Relaxed structures: I4/mmm Bi2O2Se(101) on R-3m Bi2Te3(0001)

4 cells of Bi2O2Se(101) on 6 of Bi2Te3(0001), with [13-1] along [1-210]; the film is strained by +2.3% and −1.7% in the plane and −0.2% along its normal. The learned potential PET-MAD placed the film on the substrate, for up to three pairs of terminations. DFT then relaxed up to 6 Å on each side of the interface, with the rest of the substrate held and the rest of the film rigid, and the same atoms of each slab alone.

The strained slab of I4/mmm Bi2O2Se(101) alone (48 Bi, 48 O and 24 Se atoms), relaxed in r2SCAN+rVV10:
120
Lattice="-8.7864 0 0 2.1966 -11.4138 0 0 0 34.56" pbc="T T F"
Bi -5.773 -10.668 6.973
Bi 0.268 -7.814 6.972
Bi -2.477 -4.961 6.972
Bi -5.223 -2.108 6.973
O 0.86 -10.186 7.151
O -1.886 -7.332 7.151
O -4.631 -4.479 7.151
O -7.377 -1.626 7.15
Se -2.836 -10.932 8.027
Se -5.582 -8.079 8.027
Se 0.458 -5.225 8.027
Se -2.287 -2.372 8.026
O -6.311 -11.356 8.945
O -0.271 -8.503 8.945
O -3.016 -5.649 8.945
O -5.762 -2.796 8.946
Bi 0.243 -10.707 9.148
Bi -2.503 -7.854 9.148
Bi -5.248 -5 9.148
Bi -7.994 -2.147 9.147
Bi -5.097 -10.066 10.556
Bi 0.943 -7.213 10.556
Bi -1.802 -4.359 10.556
Bi -4.548 -1.505 10.557
O 1.466 -9.589 10.814
O -1.279 -6.736 10.814
O -4.025 -3.882 10.814
O -6.771 -1.029 10.814
Se -2.074 -10.141 11.768
Se -4.819 -7.288 11.768
Se -7.565 -4.435 11.768
Se -1.524 -1.581 11.768
O -5.596 -10.638 12.666
O 0.445 -7.784 12.666
O -2.301 -4.931 12.666
O -5.047 -2.077 12.666
Bi 0.989 -10.052 13.03
Bi -1.757 -7.198 13.03
Bi -4.503 -4.345 13.03
Bi -7.248 -1.491 13.03
Bi -4.306 -9.402 14.139
Bi -7.052 -6.548 14.139
Bi -1.011 -3.695 14.139
Bi -3.757 -0.842 14.139
O -6.511 -8.808 14.508
O -0.471 -5.955 14.508
O -3.216 -3.101 14.508
O -5.962 -0.248 14.508
Se -1.238 -9.331 15.436
Se -3.984 -6.478 15.436
Se -6.73 -3.624 15.436
Se -0.689 -0.771 15.436
O -4.74 -9.853 16.359
O 1.301 -6.999 16.359
O -1.445 -4.146 16.359
O -4.191 -1.292 16.359
Bi -6.941 -9.266 16.723
Bi -0.901 -6.413 16.723
Bi -3.646 -3.56 16.723
Bi -6.392 -0.706 16.723
Bi -3.45 -8.617 17.832
Bi -6.195 -5.763 17.832
Bi -0.155 -2.91 17.832
Bi -2.9 -0.056 17.832
O -2.909 -10.876 18.201
O -5.655 -8.023 18.201
O 0.386 -5.17 18.201
O -2.36 -2.316 18.201
Se -6.423 -11.4 19.13
Se -0.382 -8.546 19.13
Se -3.128 -5.693 19.13
Se -5.873 -2.839 19.13
O -3.883 -9.068 20.052
O -6.629 -6.214 20.052
O -0.589 -3.361 20.052
O -3.334 -0.507 20.052
Bi -3.339 -11.335 20.416
Bi -6.085 -8.481 20.416
Bi -0.044 -5.628 20.416
Bi -2.79 -2.774 20.416
Bi 0.152 -10.685 21.525
Bi -2.593 -7.832 21.525
Bi -5.339 -4.978 21.525
Bi -8.085 -2.125 21.525
O -2.053 -10.091 21.894
O -4.799 -7.238 21.894
O -7.545 -4.384 21.894
O -1.504 -1.531 21.894
Se -5.566 -10.614 22.822
Se 0.474 -7.761 22.822
Se -2.272 -4.907 22.822
Se -5.017 -2.054 22.822
O -0.327 -11.15 23.738
O -3.073 -8.297 23.738
O -5.819 -5.443 23.738
O 0.222 -2.59 23.738
Bi -2.558 -10.66 24.01
Bi -5.304 -7.807 24.01
Bi 0.737 -4.953 24.01
Bi -2.009 -2.1 24.01
Bi 0.905 -10.027 25.405
Bi -1.841 -7.174 25.405
Bi -4.587 -4.32 25.405
Bi -7.332 -1.467 25.405
O -1.34 -9.387 25.612
O -4.085 -6.534 25.612
O -6.831 -3.681 25.612
O -0.791 -0.827 25.612
Se -4.841 -9.81 26.503
Se 1.2 -6.957 26.503
Se -1.546 -4.103 26.503
Se -4.291 -1.25 26.503
O 0.281 -10.559 27.411
O -2.465 -7.705 27.411
O -5.211 -4.852 27.411
O -7.957 -1.998 27.411
Bi -1.856 -10.098 27.586
Bi -4.602 -7.245 27.586
Bi -7.348 -4.392 27.586
Bi -1.307 -1.538 27.586
